Relaxed structures: Mg4P2Se

In Mg4P2Se, one Mg atom in 16 (next to 2 P and 2 Se) was replaced by Ag, Sb or Bi. All runs used one cell of 28 atoms, in which the atoms and the lattice relaxed.

Ag substituting for Mg (next to 2 P and 2 Se) in Mg4P2Se (P4/mmm), 1 in 16, relaxed in PBE (VASP):
{"group": "Immm", "cell": {"a": 10.557, "b": 10.658, "c": 10.89}, "sites": [["Ag", "2d", 0, 0.5, 0], ["Mg", "2a", 0, 0, 0], ["Mg", "2b", 0, 0.5, 0.5], ["Mg", "2c", 0, 0, 0.5], ["Mg", "8l", 0, 0.2523, 0.2507], ["Mg", "8m", 0.2494, 0.5, 0.2512], ["Mg", "8n", 0.2404, 0.251, 0], ["P", "4e", 0.238, 0, 0], ["P", "4f", 0.2403, 0.5, 0], ["P", "8k", 0.25, 0.25, 0.25], ["Se", "4i", 0, 0, 0.2605], ["Se", "4j", 0, 0.5, 0.2704]]}

Sb substituting for Mg (next to 2 P and 2 Se) in Mg4P2Se (P4/mmm), 1 in 16, relaxed in PBE (VASP):
{"group": "Immm", "cell": {"a": 10.561, "b": 10.739, "c": 10.843}, "sites": [["Mg", "2a", 0, 0, 0], ["Mg", "2b", 0, 0.5, 0.5], ["Mg", "2c", 0, 0, 0.5], ["Mg", "8l", 0, 0.2502, 0.2402], ["Mg", "8m", 0.2483, 0, 0.2494], ["Mg", "8n", 0.2465, 0.2515, 0], ["P", "4e", 0.2495, 0, 0], ["P", "4f", 0.2392, 0, 0.5], ["P", "8k", 0.25, 0.25, 0.25], ["Sb", "2d", 0, 0.5, 0], ["Se", "4i", 0, 0, 0.2471], ["Se", "4j", 0, 0.5, 0.2595]]}

Bi substituting for Mg (next to 2 P and 2 Se) in Mg4P2Se (P4/mmm), 1 in 16, relaxed in PBE (VASP):
{"group": "Immm", "cell": {"a": 10.622, "b": 10.714, "c": 10.904}, "sites": [["Bi", "2d", 0, 0.5, 0], ["Mg", "2a", 0, 0, 0], ["Mg", "2b", 0, 0.5, 0.5], ["Mg", "2c", 0, 0, 0.5], ["Mg", "8l", 0, 0.2498, 0.2409], ["Mg", "8m", 0.2479, 0, 0.2492], ["Mg", "8n", 0.2477, 0.2513, 0], ["P", "4e", 0.2494, 0, 0], ["P", "4f", 0.2341, 0, 0.5], ["P", "8k", 0.25, 0.25, 0.25], ["Se", "4i", 0, 0, 0.2452], ["Se", "4j", 0, 0.5, 0.2635]]}
